Relaxed point defects in Na2GaAlSe4 (I-42m)

Each is one defect in a periodic cell, named by the atoms that it adds and removes. Nearby atoms may have rearranged, and its site needn't be the most stable one. Unless it was free, the lattice is the bulk crystal's, which may come from another functional.

Se in place of one Na atom (Al6Ga6Na11Se25, charge +3), loosely relaxed in r2SCAN:
48
Lattice="7.6302 -7.6302 0 7.6302 7.6302 0 3.8151 3.8151 9.5429" pbc="T T T"
Al 3.88 -3.858 0.011
Na 3.665 -0.083 0.023
Ga 7.578 0.373 0.047
Na 7.883 4.072 0.02
Se 10.333 -2.42 1.431
Se 6.601 -1.44 1.409
Se 5.109 2.408 1.539
Se 6.29 6.279 1.538
Se 12.734 2.482 1.616
Se 10.248 5.124 1.581
Se 1.283 1.214 1.673
Se 8.9 1.428 1.703
Na 7.514 -4.13 3.02
Al 7.7 -0.053 3.181
Al 15.166 -0.073 3.193
Na 7.551 3.836 3.156
Ga 11.437 3.76 3.196
Na 3.507 -0.191 3.307
Na 11.503 0.147 3.262
Ga 3.914 3.51 3.289
Se 12.664 -2.584 4.728
Se 8.94 -1.381 4.708
Se 6.245 1.093 4.695
Se 13.903 1.301 4.744
Se 10.037 2.471 4.745
Se 2.481 2.383 4.776
Se 8.719 6.222 4.838
Se 12.693 5.037 4.88
Na 15.414 3.896 6.224
Ga 7.623 -0.106 6.324
Ga 15.23 0.115 6.332
Na 7.523 3.504 6.267
Al 11.184 3.846 6.282
Na 11.151 -0.209 6.439
Al 3.765 3.753 6.356
Na 11.502 7.569 6.42
Se 10.14 -2.566 7.909
Se 8.933 1.227 7.921
Se 5.154 2.569 7.923
Se 9.986 5.123 7.924
Se 9.035 8.933 7.894
Se 12.843 2.844 8.013
Se 13.962 6.279 7.985
Se 13.775 -0.971 8.081
Ga 11.446 -3.783 9.532
Se 12.275 0.916 9.475
Na 15.513 3.977 9.514
Al 7.891 7.627 9.477

Se in place of one Na atom (Al6Ga6Na11Se25, charge -1), relaxed in r2SCAN:
48
Lattice="7.6302 -7.6302 0 7.6302 7.6302 0 3.8151 3.8151 9.5429" pbc="T T T"
Na 11.524 -0.21 0.13
Se 10.249 -2.527 1.448
Se 1.764 1.011 1.354
Se 10.069 5.157 1.449
Se 6.985 -5.256 1.454
Se 6.342 -1.232 1.499
Se 8.915 1.377 1.537
Se 5.235 2.584 1.469
Se 6.412 6.403 1.505
Se 12.206 2.377 1.556
Al 15.281 0.297 2.961
Na 7.914 -3.316 3.099
Na 3.969 0.037 3.093
Al 7.632 0.079 3.077
Ga 3.925 3.859 3.052
Na 7.578 4 3.075
Ga 11.234 3.946 3.174
Na 11.506 0.065 3.962
Se 2.553 2.534 4.556
Se 8.922 6.47 4.567
Se 8.928 -1.19 4.677
Se 6.334 1.326 4.654
Se 5.187 5.094 4.711
Se 12.712 5.13 4.662
Se 14.041 1.38 4.752
Se 10.003 2.637 4.773
Al 3.836 3.761 6.194
Na 7.614 3.895 6.239
Na 11.336 7.631 6.24
Ga 7.616 0.058 6.269
Na 15.306 3.743 6.33
Al 11.45 3.84 6.281
Ga 7.645 7.624 6.253
Se 5.113 2.425 7.736
Se 10.17 -2.651 7.767
Se 10.184 5.141 7.847
Se 6.445 6.251 7.842
Se 13.908 6.338 7.772
Se 12.77 2.608 7.861
Se 8.956 8.912 7.885
Se 8.879 1.288 7.953
Na 11.509 -0.022 8.487
Ga 3.911 3.77 9.386
Na 7.866 3.789 9.387
Al 7.678 7.581 9.429
Na 11.38 7.7 9.425
Al 15.085 7.658 9.39
Ga 11.486 3.883 9.47

Se in place of one Na atom (Al6Ga6Na11Se25, charge -3), loosely relaxed in r2SCAN:
48
Lattice="7.6302 -7.6302 0 7.6302 7.6302 0 3.8151 3.8151 9.5429" pbc="T T T"
Se 7.688 -3.098 0.043
Ga 7.62 -0.767 0.008
Na 3.727 -0.04 0.012
Al 3.909 3.84 0.027
Se 8.821 0.9 1.506
Se 9.897 4.876 1.536
Se 1.372 1.296 1.577
Se 12.506 2.391 1.572
Se 5.217 2.589 1.618
Se 6.375 6.371 1.571
Se 10.387 -2.461 1.656
Se 5.688 -1.034 1.844
Na 7.249 -3.677 2.665
Al 7.333 0.001 3.132
Al 7.73 7.609 3.118
Na 3.667 0.322 3.237
Na 7.636 3.775 3.177
Ga 11.312 3.767 3.171
Ga 4.047 3.986 3.229
Na 11.254 0.016 3.306
Se 10.241 -4.978 4.74
Se 8.694 -1.268 4.693
Se 14.134 1.28 4.685
Se 6.297 1.473 4.745
Se 12.598 5.143 4.708
Se 9.042 6.345 4.709
Se 10.196 2.422 4.861
Se 5.244 5.227 4.955
Na 15.395 3.955 6.078
Ga 7.486 0.075 6.323
Ga 7.779 7.652 6.339
Al 11.494 -3.762 6.386
Al 11.632 3.742 6.364
Na 7.807 3.813 6.418
Na 11.536 7.735 6.375
Na 11.768 0.124 6.93
Se 13.327 2.746 7.602
Se 10.133 -2.53 7.91
Se 8.71 1.267 7.948
Se 5.136 2.588 7.948
Se 6.59 6.278 7.935
Se 13.819 6.34 7.864
Se 10.22 4.673 8.043
Se 9.156 8.813 7.987
Ga 11.46 -3.755 9.529
Na 15.302 3.758 9.497
Na 11.427 7.002 9.528
Al 15.135 7.546 9.5

Se in place of one Na atom (Al6Ga6Na11Se25, charge -2, atomic moments summing to 0.7 μB), relaxed in r2SCAN:
48
Lattice="7.6302 -7.6302 0 7.6302 7.6302 0 3.8151 3.8151 9.5429" pbc="T T T"
Ga 7.631 -0.62 0.012
Na 3.705 -0.018 0.021
Se 7.652 -3.043 0.064
Se 10.38 -2.451 1.534
Se 8.836 0.94 1.534
Se 6.369 6.363 1.549
Se 1.355 1.301 1.588
Se 12.526 2.399 1.589
Se 5.195 2.576 1.615
Se 9.901 4.882 1.565
Se 5.734 -1.036 1.832
Na 7.26 -3.745 2.732
Al 7.7 7.606 3.119
Al 7.37 -0.006 3.163
Na 3.652 0.241 3.235
Na 7.587 3.83 3.18
Ga 11.315 3.762 3.194
Ga 3.941 3.926 3.185
Na 11.289 0.031 3.31
Se 10.21 -5.019 4.727
Se 8.744 -1.293 4.698
Se 14.105 1.273 4.703
Se 12.627 5.129 4.718
Se 9.007 6.324 4.701
Se 12.794 -2.417 4.85
Se 6.337 1.436 4.797
Se 10.195 2.418 4.883
Na 15.386 3.923 6.105
Ga 7.569 0.039 6.349
Ga 7.773 7.641 6.327
Al 11.481 -3.767 6.357
Al 11.616 3.75 6.366
Na 7.79 3.825 6.398
Na 11.562 7.725 6.363
Na 11.755 0.097 6.894
Se 13.285 2.747 7.668
Se 10.141 -2.527 7.9
Se 5.151 2.602 7.924
Se 6.548 6.289 7.921
Se 13.858 6.335 7.867
Se 9.182 8.805 7.946
Se 8.749 1.277 8.037
Se 10.209 4.726 8.034
Ga 11.468 -3.756 9.519
Na 15.358 3.788 9.488
Na 11.445 7.076 9.533
Al 15.119 7.537 9.541
Al 7.773 7.632 9.512

Se in place of one Ga atom (Al6Ga5Na12Se25, charge +3), loosely relaxed in r2SCAN:
48
Lattice="7.6302 -7.6302 0 7.6302 7.6302 0 3.8151 3.8151 9.5429" pbc="T T T"
Se 7.625 -7.375 0.042
Ga 7.65 -0.007 0.045
Na 7.649 3.721 0.013
Na 3.997 0.155 0.061
Al 11.405 3.844 0.05
Se 12.772 2.495 1.508
Se 5.23 2.581 1.473
Se 6.486 6.402 1.505
Se 10.192 -2.497 1.559
Se 6.268 -1.332 1.603
Se 10.092 5.027 1.664
Se 8.956 1.18 1.767
Se 1.474 1.266 1.869
Ga 3.904 3.8 3.031
Al 7.395 0.045 3.135
Na 7.528 -3.841 3.163
Na 3.82 -0.35 3.237
Na 11.519 0.057 3.182
Ga 11.494 3.748 3.202
Na 7.784 3.628 3.259
Al 7.709 7.532 3.333
Se 2.539 2.346 4.461
Se 5.18 5.081 4.647
Se 13.97 1.209 4.759
Se 6.282 1.27 4.824
Se 10.201 2.467 4.807
Se 12.816 5.038 4.816
Se 8.92 6.215 4.873
Se 9.161 -1.099 5.097
Al 11.369 -3.794 6.045
Na 11.637 0.157 6.354
Na 15.042 3.51 6.358
Al 11.461 3.788 6.388
Na 7.72 3.908 6.431
Na 11.375 7.438 6.37
Ga 7.623 7.583 6.417
Ga 7.596 0.167 6.51
Se 9.731 -2.377 7.076
Se 16.563 1.316 7.933
Se 4.881 2.709 7.932
Se 13.914 -1.319 8.018
Se 12.732 2.503 7.992
Se 10.214 5.106 7.98
Se 13.915 6.406 7.983
Se 8.828 1.461 8.105
Al 15.274 0.033 9.506
Na 11.463 0.24 9.535
Na 15.068 3.834 9.517

Se in place of one Ga atom (Al6Ga5Na12Se25, charge +1), relaxed in r2SCAN:
48
Lattice="7.6302 -7.6302 0 7.6302 7.6302 0 3.8151 3.8151 9.5429" pbc="T T T"
Na 7.63 -3.71 0.003
Ga 7.638 0.002 0.022
Na 11.329 0.002 0.012
Na 7.631 3.699 0.008
Al 11.436 3.807 0.011
Se 10.146 -2.533 1.546
Se 5.102 2.507 1.541
Se 6.338 -1.306 1.612
Se 8.928 1.287 1.648
Se 12.734 2.512 1.574
Se 10.138 5.107 1.571
Se 8.929 -6.324 1.745
Se 13.923 -1.33 1.752
Ga 3.825 3.815 3.117
Na 7.564 -3.745 3.203
Na 3.897 -0.067 3.201
Al 7.627 -0.016 3.201
Na 11.364 0.049 3.201
Na 7.679 3.724 3.198
Ga 11.447 3.822 3.179
Al 15.244 -0.015 3.294
Se 2.5 2.497 4.68
Se 5.134 5.126 4.693
Se 8.921 -1.298 4.8
Se 6.335 1.288 4.777
Se 13.965 1.302 4.817
Se 10.149 2.519 4.773
Se 12.738 5.109 4.803
Se 8.934 6.335 4.814
Al 3.827 3.818 6.2
Na 11.508 0.084 6.344
Na 7.717 3.879 6.341
Ga 7.632 0.012 6.385
Al 11.442 3.808 6.366
Na 15.185 3.782 6.356
Ga 7.65 7.647 6.41
Na 11.412 7.556 6.354
Se 5.168 2.517 7.729
Se 10.165 -2.477 7.755
Se 8.925 1.293 8.001
Se 12.73 2.527 7.951
Se 10.161 5.095 7.952
Se 6.327 6.324 7.957
Se 13.961 6.332 7.963
Se 8.953 8.951 8.007
Na 7.739 3.802 9.538
Al 7.629 7.625 9.522
Se 11.44 11.42 9.509

Se in place of one Ga atom (Al6Ga5Na12Se25, charge +2, atomic moments summing to 0.7 μB), relaxed in r2SCAN:
48
Lattice="7.6302 -7.6302 0 7.6302 7.6302 0 3.8151 3.8151 9.5429" pbc="T T T"
Na 7.594 -3.597 0.011
Na 3.994 0.059 0.035
Na 7.641 3.679 0.024
Al 11.418 3.818 0.042
Ga 7.645 -0.002 0.058
Se 10.184 -2.495 1.53
Se 5.163 2.551 1.504
Se 6.427 6.386 1.498
Se 12.752 2.503 1.555
Se 10.123 5.08 1.622
Se 6.336 -1.303 1.663
Se 8.937 1.259 1.709
Se 1.403 1.319 1.791
Ga 3.856 3.818 3.06
Na 7.571 -3.747 3.201
Na 3.907 -0.185 3.229
Na 11.368 0.046 3.205
Na 7.748 3.643 3.242
Ga 11.462 3.786 3.203
Al 7.601 -0.01 3.254
Al 7.663 7.601 3.269
Se 2.518 2.448 4.584
Se 5.163 5.125 4.638
Se 6.309 1.285 4.846
Se 13.954 1.25 4.761
Se 10.17 2.48 4.8
Se 12.749 5.076 4.828
Se 8.913 6.276 4.793
Se 8.934 -1.299 4.907
Al 11.429 -3.789 6.104
Na 11.538 0.095 6.35
Na 15.119 3.682 6.349
Al 11.441 3.786 6.391
Na 7.731 3.881 6.385
Na 11.356 7.468 6.374
Ga 7.626 7.606 6.38
Ga 7.613 0.031 6.453
Se 10.04 -2.439 7.543
Se 5.025 2.594 7.838
Se 8.939 8.939 7.931
Se 8.877 1.349 8.047
Se 12.726 2.511 7.983
Se 10.169 5.083 7.977
Se 6.31 6.31 7.974
Se 13.92 6.353 8.004
Se 11.447 -3.656 9.461
Al 15.272 0.013 9.493
Na 15.081 3.862 9.538

Se in place of one Al atom (Al5Ga6Na12Se25, charge +1), relaxed in r2SCAN:
48
Lattice="7.6302 -7.6302 0 7.6302 7.6302 0 3.8151 3.8151 9.5429" pbc="T T T"
Al 11.441 -3.816 0.081
Se 6.311 6.298 1.424
Se 1.346 1.327 1.459
Se 10.15 -2.514 1.623
Se 6.339 -1.291 1.554
Se 8.924 1.31 1.591
Se 5.11 2.518 1.619
Se 12.754 2.515 1.569
Se 10.156 5.112 1.571
Na 7.659 -3.725 3.175
Na 3.915 -0.013 3.171
Al 7.627 0 3.153
Na 11.341 0.015 3.183
Se 15.257 0.011 3.224
Ga 3.821 3.821 3.208
Na 7.615 3.75 3.179
Ga 11.465 3.823 3.157
Se 8.915 -1.283 4.738
Se 6.345 1.284 4.739
Se 10.154 2.522 4.736
Se 12.753 -2.504 4.793
Se 2.498 2.491 4.753
Se 12.757 5.108 4.775
Se 13.902 1.307 4.987
Se 8.93 6.271 4.966
Al 3.806 3.802 6.312
Al 11.448 3.806 6.323
Na 11.351 -0.062 6.384
Ga 7.64 0.01 6.351
Na 7.572 3.716 6.377
Na 15.298 3.9 6.374
Na 11.535 7.659 6.369
Ga 7.627 7.625 6.535
Se 10.147 -2.524 7.877
Se 5.113 2.511 7.874
Se 12.738 2.519 7.896
Se 10.151 5.106 7.876
Se 13.972 6.336 7.942
Se 8.931 1.297 7.973
Se 13.946 -1.309 8.084
Se 8.952 8.951 8.105
Ga 3.837 3.827 9.428
Al 7.634 -0.004 9.538
Na 11.395 0.082 9.528
Na 7.718 3.763 9.524
Ga 11.456 3.831 9.514
Na 15.172 3.877 9.526
Na 11.512 7.54 9.523

Se in place of one Al atom (Al5Ga6Na12Se25, charge +2, atomic moments summing to 0.7 μB), loosely relaxed in r2SCAN:
48
Lattice="7.6302 -7.6302 0 7.6302 7.6302 0 3.8151 3.8151 9.5429" pbc="T T T"
Al 3.787 3.786 0.161
Se 6.211 6.212 1.329
Se 6.339 -1.271 1.481
Se 8.927 1.301 1.527
Se 12.767 2.526 1.536
Se 10.146 5.116 1.551
Se 10.082 -2.572 1.664
Se 5.054 2.453 1.668
Se 8.817 -6.44 1.795
Al 7.623 0.001 3.112
Na 11.293 -0.021 3.132
Na 7.621 3.659 3.141
Ga 11.467 3.822 3.111
Na 7.596 -3.697 3.158
Na 3.928 -0.035 3.166
Ga 11.426 -3.83 3.256
Se 7.526 7.5 3.331
Se 8.92 -1.272 4.704
Se 6.352 1.293 4.706
Se 10.164 2.498 4.673
Se 12.766 5.119 4.715
Se 5.151 5.151 4.772
Se 10.142 -5.111 4.864
Se 13.992 1.335 5.036
Se 9.001 6.324 5.095
Al 11.454 3.802 6.236
Ga 7.651 0.025 6.317
Na 11.334 -0.048 6.333
Na 7.584 3.698 6.339
Na 15.378 4.018 6.339
Na 11.637 7.736 6.349
Al 11.485 -3.773 6.358
Ga 7.638 7.63 6.648
Se 12.758 2.519 7.798
Se 10.141 5.114 7.765
Se 10.199 -2.463 7.93
Se 8.933 1.311 7.937
Se 5.159 2.573 7.935
Se 13.978 6.351 7.905
Se 6.311 6.31 8.139
Se 8.976 8.973 8.253
Ga 11.434 -3.816 9.479
Al 7.636 0.009 9.506
Na 11.364 0.14 9.478
Na 7.742 3.732 9.481
Ga 11.469 3.835 9.452
Na 15.161 3.911 9.493
Na 11.544 7.534 9.504

Na in place of one Se atom (Al6Ga6Na13Se23, charge +1), relaxed in r2SCAN:
48
Lattice="7.6302 -7.6302 0 7.6302 7.6302 0 3.8151 3.8151 9.5429" pbc="T T T"
Ga 7.717 7.704 0.295
Se 13.729 -1.53 1.515
Se 9.981 -2.774 1.581
Se 6.389 -1.247 1.558
Se 8.972 1.342 1.598
Se 4.866 2.344 1.579
Se 12.79 2.584 1.565
Se 10.219 5.156 1.567
Na 1.904 1.888 1.87
Al 7.399 7.392 3.014
Al 7.682 0.044 3.161
Na 11.427 0.023 3.189
Na 7.641 3.784 3.18
Ga 11.469 3.832 3.187
Na 7.357 -3.49 3.271
Na 4.148 -0.287 3.268
Ga 3.816 3.808 3.261
Se 13.979 1.25 4.589
Se 8.885 6.341 4.592
Se 8.933 -1.283 4.738
Se 6.35 1.295 4.733
Se 10.153 2.52 4.744
Se 2.508 2.498 4.853
Se 5.082 5.077 4.858
Se 12.746 5.107 4.852
Na 11.422 -0.078 6.341
Ga 7.628 -0.004 6.339
Na 7.562 3.795 6.334
Ga 7.613 7.607 6.256
Al 11.423 3.785 6.365
Na 15.351 3.818 6.408
Na 11.451 7.714 6.398
Al 3.8 3.792 6.489
Se 8.937 1.306 7.919
Se 12.754 2.525 7.923
Se 10.158 5.117 7.918
Se 6.281 6.281 7.873
Se 13.976 6.34 7.945
Se 8.867 8.863 7.941
Se 10.168 -2.548 8.069
Se 5.086 2.524 8.066
Na 11.232 0.218 9.426
Na 7.844 3.599 9.422
Al 7.649 0.015 9.509
Ga 11.51 3.879 9.509
Na 15.326 3.862 9.514
Al 7.568 7.562 9.472
Na 11.492 7.688 9.507

Na in place of one Se atom (Al6Ga6Na13Se23, charge +3), loosely relaxed in r2SCAN:
48
Lattice="7.6302 -7.6302 0 7.6302 7.6302 0 3.8151 3.8151 9.5429" pbc="T T T"
Se 9.958 -2.754 1.549
Se 6.418 -1.202 1.539
Se 9.006 1.361 1.543
Se 4.933 2.345 1.542
Se 12.861 2.597 1.559
Se 10.243 5.214 1.564
Se 6.165 6.159 1.585
Na 8.724 -6.45 2.808
Al 7.721 0.091 3.141
Na 11.248 0.256 3.123
Na 7.924 3.615 3.113
Ga 3.757 3.734 3.095
Na 7.437 -3.291 3.202
Na 4.31 -0.171 3.206
Ga 11.554 3.908 3.153
Al 6.746 6.735 3.826
Se 12.705 -2.49 4.655
Se 9.007 -1.205 4.718
Se 13.981 1.257 4.708
Se 6.44 1.391 4.719
Se 10.238 2.591 4.72
Se 8.892 6.339 4.702
Se 2.598 2.538 4.842
Se 12.816 5.184 4.819
Ga 7.705 0.072 6.323
Na 11.469 0.23 6.312
Na 7.873 3.844 6.31
Al 11.505 3.863 6.34
Al 3.892 3.873 6.373
Na 15.328 4.029 6.352
Ga 7.705 7.692 6.392
Na 11.689 7.688 6.356
Se 6.319 6.316 7.846
Se 10.116 -2.542 7.907
Se 8.993 1.359 7.934
Se 5.11 2.489 7.924
Se 12.801 2.571 7.896
Se 10.21 5.163 7.891
Se 14.046 6.407 7.929
Se 8.934 8.933 8.102
Ga 10.817 10.809 9.1
Na 11.314 0.241 9.443
Na 7.871 3.686 9.446
Al 7.708 0.066 9.523
Ga 11.517 3.881 9.472
Na 15.031 3.881 9.482
Na 11.514 7.391 9.489
Al 7.538 7.526 9.529

Na in place of one Se atom (Al6Ga6Na13Se23, charge -1), relaxed in r2SCAN:
48
Lattice="7.6302 -7.6302 0 7.6302 7.6302 0 3.8151 3.8151 9.5429" pbc="T T T"
Ga 0.3 0.284 0.098
Se 10.218 5.161 1.548
Se 10.062 -2.667 1.593
Se 6.369 -1.278 1.559
Se 8.968 1.349 1.597
Se 4.961 2.412 1.592
Se 12.793 2.575 1.555
Se 6.379 6.372 1.645
Na 1.981 1.975 1.681
Al 7.673 0.036 3.123
Na 11.7 -0.051 3.189
Al 15.445 0.199 3.159
Ga 11.458 3.823 3.173
Na 7.59 4.066 3.186
Na 7.39 -3.717 3.31
Na 3.94 -0.247 3.302
Ga 3.82 3.808 3.256
Se 8.896 -1.303 4.689
Se 6.331 1.255 4.689
Se 10.134 2.51 4.714
Se 2.46 2.453 4.757
Se 5.083 5.072 4.841
Se 12.729 5.094 4.833
Se 13.847 1.225 4.896
Se 8.866 6.234 4.893
Na 11.379 -0.179 6.316
Ga 7.593 -0.044 6.307
Na 7.46 3.753 6.309
Al 3.745 3.736 6.391
Na 15.265 3.702 6.42
Al 11.395 3.762 6.359
Ga 7.569 7.569 6.388
Na 11.328 7.63 6.412
Se 10.04 -2.552 7.791
Se 5.084 2.397 7.79
Se 8.918 1.277 7.901
Se 12.709 2.511 7.94
Se 10.136 5.078 7.933
Se 13.959 6.318 7.949
Se 6.273 6.271 8.034
Se 8.897 8.895 8
Na 11.241 0.151 9.412
Na 7.778 3.597 9.404
Al 7.636 -0.005 9.495
Na 15.626 3.818 9.54
Ga 11.504 3.88 9.528
Al 7.623 7.615 9.524
Na 11.459 7.987 9.536

Na in place of one Se atom (Al6Ga6Na13Se23, charge -3), relaxed in r2SCAN:
48
Lattice="7.6302 -7.6302 0 7.6302 7.6302 0 3.8151 3.8151 9.5429" pbc="T T T"
Ga 0.285 0.253 0.009
Na 11.864 0.28 0.022
Al 3.73 -3.593 0.099
Ga 7.775 0.097 0.053
Se 10.098 5.761 1.146
Se 9.999 -2.734 1.537
Se 6.418 -1.273 1.566
Se 13.912 -1.247 1.608
Na 2.044 1.838 1.625
Se 4.988 2.435 1.559
Se 12.707 2.687 1.569
Se 8.97 1.405 1.725
Na 7.702 4.139 3.048
Al 7.829 7.747 3.093
Ga 11.4 -3.825 3.182
Al 7.66 0.017 3.179
Na 11.693 0.291 3.215
Na 7.174 -3.831 3.327
Na 3.957 -0.571 3.261
Ga 10.913 3.915 3.331
Se 10 -5.191 4.624
Se 12.671 -2.568 4.748
Se 8.827 -1.37 4.71
Se 6.278 1.186 4.717
Se 13.929 1.167 4.905
Se 8.894 6.101 4.877
Se 12.789 5.02 5.041
Se 10.245 2.093 5.16
Al 11.251 -3.882 6.237
Na 7.512 3.507 6.242
Na 11.433 -0.293 6.33
Ga 7.594 -0.08 6.386
Al 11.493 3.617 6.445
Na 15.174 3.694 6.432
Na 11.478 7.443 6.393
Ga 7.636 7.483 6.365
Se 4.954 2.435 7.592
Se 9.97 -2.544 7.674
Se 8.896 1.27 7.967
Se 10.239 5.06 7.969
Se 6.315 6.194 8.014
Se 8.919 8.852 7.973
Se 12.841 2.501 8.103
Se 13.936 6.412 8.103
Na 8.041 3.753 9.364
Na 11.107 0.006 9.459
Al 7.614 7.608 9.491
Na 11.533 8.176 9.455

Na in place of one Se atom (Al6Ga6Na13Se23, charge +2, atomic moments summing to 0.5 μB), relaxed in r2SCAN:
48
Lattice="7.6302 -7.6302 0 7.6302 7.6302 0 3.8151 3.8151 9.5429" pbc="T T T"
Se 6.403 -1.235 1.54
Se 6.251 6.25 1.473
Se 9.964 -2.762 1.563
Se 8.986 1.353 1.574
Se 4.879 2.33 1.561
Se 12.831 2.593 1.565
Se 10.233 5.198 1.569
Na 1.74 1.728 1.977
Al 7.69 0.053 3.144
Na 7.366 -3.407 3.245
Na 4.231 -0.27 3.247
Na 11.242 0.185 3.154
Na 7.815 3.602 3.159
Ga 3.796 3.787 3.154
Ga 11.503 3.865 3.173
Al 6.823 6.818 3.691
Se 8.956 -1.254 4.721
Se 6.38 1.319 4.72
Se 10.184 2.548 4.733
Se 5.119 5.119 4.683
Se 13.897 1.206 4.759
Se 2.537 2.523 4.807
Se 8.836 6.259 4.765
Se 12.767 5.13 4.852
Ga 7.658 0.023 6.333
Na 11.438 0.036 6.326
Na 7.671 3.805 6.331
Al 3.822 3.813 6.399
Al 11.445 3.808 6.368
Na 15.328 3.853 6.384
Ga 7.615 7.614 6.417
Na 11.486 7.688 6.388
Se 10.145 -2.511 7.903
Se 13.878 -1.38 7.94
Se 8.965 1.332 7.917
Se 5.124 2.507 7.907
Se 12.778 2.549 7.923
Se 10.183 5.142 7.922
Se 14.01 6.375 7.951
Se 8.885 8.882 8.022
Na 11.28 0.257 9.407
Na 7.896 3.644 9.411
Al 7.686 0.051 9.52
Ga 3.851 3.847 9.53
Ga 11.519 3.885 9.492
Na 15.251 3.903 9.491
Al 7.547 7.542 9.494
Na 11.536 7.617 9.497

Ga in place of one Se atom (Al6Ga7Na12Se23, charge +1), relaxed in r2SCAN:
48
Lattice="7.6302 -7.6302 0 7.6302 7.6302 0 3.8151 3.8151 9.5429" pbc="T T T"
Al 3.744 3.734 0.042
Se 10.081 -2.602 1.584
Se 6.452 -1.186 1.564
Se 9.05 1.421 1.62
Se 5.033 2.44 1.586
Se 12.916 2.655 1.564
Se 10.304 5.272 1.568
Se 6.437 6.434 1.602
Ga 8.509 -6.7 1.727
Na 7.571 -3.469 3.214
Na 4.155 -0.064 3.216
Na 11.421 0.033 3.199
Al 7.74 0.107 3.152
Ga 3.741 3.733 3.159
Na 7.669 3.778 3.207
Ga 11.566 3.919 3.19
Al 7.37 7.371 3.583
Se 2.383 2.374 4.641
Se 8.971 -1.227 4.716
Se 6.405 1.33 4.722
Se 10.229 2.59 4.707
Se 5.032 5.023 4.739
Se 12.816 5.177 4.857
Se 13.78 1.164 4.991
Se 8.8 6.15 4.984
Al 3.676 3.669 6.194
Ga 7.67 0.03 6.339
Na 11.383 -0.221 6.353
Na 15.225 3.645 6.354
Na 7.418 3.748 6.359
Al 11.472 3.835 6.368
Na 11.291 7.594 6.359
Ga 7.531 7.525 6.546
Se 9.995 -2.631 7.699
Se 5.006 2.376 7.716
Se 9.009 1.37 7.901
Se 12.803 2.601 7.956
Se 10.233 5.168 7.952
Se 14.051 6.414 7.996
Se 6.213 6.211 8.095
Se 8.864 8.854 8.058
Ga 11.544 -3.702 9.173
Al 7.749 0.108 9.515
Na 11.427 0.363 9.469
Na 7.997 3.782 9.476
Na 15.367 3.894 9.5
Ga 11.589 3.958 9.538
Na 11.551 7.733 9.51

Ga in place of one Se atom (Al6Ga7Na12Se23, charge +3), relaxed in r2SCAN:
48
Lattice="7.6302 -7.6302 0 7.6302 7.6302 0 3.8151 3.8151 9.5429" pbc="T T T"
Ga 0.127 0.124 0.004
Ga 1.948 1.944 0.844
Se 6.383 6.379 1.446
Se 9.817 -3.005 1.502
Se 4.619 2.184 1.495
Se 6.351 -1.289 1.591
Se 8.927 1.314 1.616
Se 12.769 2.547 1.576
Se 10.184 5.143 1.575
Al 7.629 -0.002 3.175
Na 11.207 0.268 3.217
Na 7.881 3.579 3.227
Ga 3.683 3.682 3.205
Ga 11.478 3.849 3.194
Na 7.32 -3.693 3.254
Na 3.944 -0.309 3.258
Al 6.878 6.877 3.697
Se 12.743 -2.503 4.554
Se 8.948 -1.284 4.726
Se 6.338 1.314 4.719
Se 13.914 1.245 4.791
Se 10.181 2.557 4.794
Se 12.762 5.128 4.839
Se 8.869 6.278 4.802
Se 2.557 2.545 4.957
Ga 7.644 0.021 6.309
Ga 15.393 0.138 6.355
Na 11.444 0.165 6.37
Na 7.794 3.825 6.385
Al 11.47 3.837 6.403
Al 3.914 3.909 6.41
Na 15.35 4.029 6.383
Na 11.658 7.711 6.385
Se 13.921 -1.316 7.859
Se 8.932 1.301 7.914
Se 13.989 6.363 7.928
Se 10.282 -2.393 7.967
Se 12.779 2.552 7.969
Se 5.245 2.652 7.969
Se 10.179 5.145 7.966
Se 16.605 1.347 8.053
Al 15.248 -0.005 9.398
Na 11.106 0.299 9.445
Al 7.649 0.018 9.526
Na 7.935 3.463 9.459
Ga 11.467 3.839 9.538
Na 15.241 4.035 9.506
Na 11.667 7.62 9.51

Ga in place of one Se atom (Al6Ga7Na12Se23, charge -1), relaxed in r2SCAN:
48
Lattice="7.6302 -7.6302 0 7.6302 7.6302 0 3.8151 3.8151 9.5429" pbc="T T T"
Na 11.932 -0.108 0.009
Ga 0.398 0.204 0.006
Se 12.789 2.499 1.546
Se 10.245 5.099 1.547
Se 10.3 -2.23 1.558
Se 6.35 -1.255 1.56
Se 8.803 1.483 1.59
Se 4.546 2.284 1.587
Se 6.57 6.323 1.601
Ga 8.838 -5.763 1.728
Al 7.614 0.088 3.13
Ga 11.261 -3.759 3.196
Na 7.602 -3.478 3.206
Na 3.736 -0.155 3.235
Na 11.833 -0.071 3.161
Ga 11.499 3.772 3.163
Na 7.62 3.953 3.183
Al 7.933 7.624 3.187
Se 8.907 -1.213 4.689
Se 14.027 1.233 4.747
Se 6.273 1.278 4.721
Se 10.179 2.471 4.722
Se 10.003 -5.066 4.8
Se 5.076 5.044 4.766
Se 12.745 5.087 4.802
Se 8.945 6.185 4.885
Na 11.377 -0.173 6.334
Ga 7.592 -0.001 6.322
Na 7.5 3.728 6.325
Al 11.41 3.775 6.343
Al 11.385 -3.859 6.357
Na 15.245 3.669 6.386
Ga 7.615 7.578 6.361
Na 11.38 7.561 6.388
Se 5.114 2.448 7.798
Se 10.141 -2.569 7.887
Se 13.833 -1.268 7.898
Se 8.931 1.277 7.931
Se 12.735 2.558 7.939
Se 10.11 5.065 7.91
Se 13.976 6.31 7.931
Se 8.93 8.801 8.034
Al 7.672 -0.052 9.5
Al 15.066 0.004 9.533
Na 11.466 0.214 9.509
Na 7.657 3.626 9.468
Ga 11.465 3.897 9.523
Na 11.563 7.869 9.518
